Relaxed crystal structures

RaTiO3 (C2221), relaxed in r2SCAN:
{"group": "C222_1", "cell": {"a": 5.918, "b": 10.149, "c": 9.579}, "sites": [["Ra", "4a", 0.9846, 0, 0], ["Ra", "4b", 0, 0.3329, 0.25], ["Ti", "8c", 0.0304, 0.3351, 0.6112], ["O", "4a", 0.5043, 0, 0], ["O", "8c", 0.2531, 0.2485, 0.9997], ["O", "4b", 0, 0.8071, 0.25], ["O", "8c", 0.2201, 0.4103, 0.7419]]}

RaTiO3 (Cmc21), relaxed in r2SCAN:
{"group": "Cmc2_1", "cell": {"a": 5.707, "b": 12.882, "c": 5.296}, "sites": [["Ra", "4a", 0, 0.3663, 0.75], ["Ti", "4a", 0, 0.0454, -0.1528], ["O", "4a", 0, 0.1734, -0.0393], ["O", "8b", 0.2202, 0.9757, 0.0708]]}

RaTiO3 (P63/mmc), relaxed in r2SCAN:
{"group": "P6_3/mmc", "cell": {"a": 5.931, "c": 5.078}, "sites": [["Ra", "2d", "1/3", "2/3", 0.75], ["Ti", "2a", 0, 0, 0], ["O", "6h", 0.1465, 0.293, 0.25]]}

BaTiO3 (Cmc21), relaxed in r2SCAN:
{"group": "Cmc2_1", "cell": {"a": 5.755, "b": 10.028, "c": 9.487}, "sites": [["Ba", "4a", 0, 0.9925, 0], ["Ba", "4a", 0, 0.3329, 0.2502], ["Ti", "4a", 0, 0.3467, 0.6113], ["Ti", "4a", 0, 0.3183, 0.8894], ["O", "4a", 0, 0.5021, 0.9975], ["O", "8b", 0.2512, 0.2533, 0.0022], ["O", "4a", 0, 0.1806, 0.7598], ["O", "8b", 0.2226, 0.4049, 0.7464]]}

RaSrTi2O6 (Cmc21), relaxed in r2SCAN:
{"group": "Cmc2_1", "cell": {"a": 5.663, "b": 10.468, "c": 9.735}, "sites": [["Sr", "4a", 0, 0.959, 0], ["Ra", "4a", 0, 0.353, 0.2996], ["Ti", "4a", 0, 0.342, 0.6617], ["Ti", "4a", 0, 0.2942, 0.9436], ["O", "4a", 0, 0.5145, 1.0633], ["O", "8b", 0.26, 0.2634, 0.0696], ["O", "4a", 0, 0.1486, 0.8516], ["O", "8b", 0.2192, 0.3777, 0.8132]]}

RaSrTi2O6 (Cmc21), relaxed in r2SCAN:
{"group": "Cmc2_1", "cell": {"a": 5.747, "b": 10.033, "c": 9.41}, "sites": [["Ra", "4a", 0, 0.9978, 0], ["Sr", "4a", 0, 0.3272, 0.25], ["Ti", "4a", 0, 0.3429, 0.6102], ["Ti", "4a", 0, 0.3233, 0.8898], ["O", "4a", 0, 0.5109, 0.9877], ["O", "8b", 0.2484, 0.2591, 0.0052], ["O", "4a", 0, 0.1828, 0.7611], ["O", "8b", 0.2239, 0.4046, 0.7439]]}

RbAcTi2O6 (C2221), relaxed in r2SCAN:
{"group": "C222_1", "cell": {"a": 5.779, "b": 9.864, "c": 9.347}, "sites": [["Ac", "4a", 0.9773, 0, 0], ["Rb", "4b", 0, 0.3319, 0.25], ["Ti", "8c", 0.0275, 0.3346, 0.6092], ["O", "4a", 0.5419, 0, 0], ["O", "8c", 0.2696, 0.2555, 0.991], ["O", "4b", 0, 0.8105, 0.25], ["O", "8c", 0.2353, 0.4178, 0.7266]]}
